Relaxed point defects in Hf2InN (P63/mmc)

Each is one defect in a periodic cell, named by the atoms that it adds and removes. Nearby atoms may have rearranged, and its site needn't be the most stable one. Unless it was free, the lattice is the bulk crystal's, which may come from another functional.

Ne in place of one N atom (Hf36In18N17Ne), relaxed in r2SCAN:
72
Lattice="-9.6967 0 0 4.8483 -8.3976 0 0 0 14.7992" pbc="T T T"
N 3.207 -5.58 0.057
N -4.86 -2.806 0.056
N 1.619 -2.83 0.057
Hf -4.837 -4.708 1.248
Hf -6.496 -1.835 1.247
Hf -0.008 -7.448 1.275
Hf 3.118 -7.446 1.272
Hf -1.606 -4.681 1.275
Hf 1.594 -4.678 1.265
Hf -0.041 -1.974 1.273
Hf -3.239 -1.87 1.254
Hf -3.003 -7.332 1.5
In -4.872 -6.537 3.735
In 1.621 -6.546 3.73
In -6.467 -3.734 3.701
In -3.24 -3.747 3.707
In -0.01 -3.721 3.73
In -8.097 -0.951 3.734
In -4.865 -0.933 3.707
In -1.628 -0.94 3.719
In -1.527 -6.48 3.813
Hf -3.238 -7.468 6.156
Hf 0.006 -7.472 6.178
Hf 3.231 -7.469 6.16
Hf -4.854 -4.663 6.167
Hf -1.619 -4.656 6.178
Hf 1.608 -4.67 6.155
Hf -6.466 -1.872 6.167
Hf -3.239 -1.87 6.154
Hf -0.004 -1.865 6.16
N -3.239 -5.603 7.406
N -0.004 -5.601 7.399
N 3.227 -5.609 7.399
N -4.85 -2.8 7.41
N -1.617 -2.791 7.404
N 1.604 -2.799 7.399
N -6.472 -0.003 7.406
N -3.225 -0.005 7.404
N -0.004 -0.002 7.402
Hf -1.622 -6.535 8.647
Hf 1.605 -6.533 8.645
Hf -6.477 -3.739 8.626
Hf -3.232 -3.727 8.638
Hf -0.007 -3.742 8.645
Hf -4.843 -0.935 8.637
Hf -1.618 -0.934 8.65
Hf -4.852 -6.539 8.651
Hf -8.089 -0.932 8.651
In -4.856 -4.613 11.015
In -6.422 -1.9 11.015
In -3.252 -7.476 11.103
In -0.012 -7.47 11.105
In 3.207 -7.474 11.072
In -1.627 -4.673 11.105
In 1.616 -4.666 11.104
In -3.234 -1.867 11.085
In -0.02 -1.883 11.072
Hf -4.95 -6.278 13.381
Hf -7.911 -1.148 13.38
Hf -6.457 -3.728 13.547
Hf -3.262 -3.73 13.546
Hf -4.861 -0.96 13.546
Hf -1.716 -0.991 13.549
Hf -1.621 -6.534 13.574
Hf 1.634 -6.541 13.556
Hf 0.001 -3.712 13.556
Ne -4.206 -8.028 14.582
N -1.671 -8.391 14.779
N -3.254 -5.649 14.779
N -0.002 -5.599 14.77
N -1.653 -2.844 14.796
N -3.289 -0.01 14.796
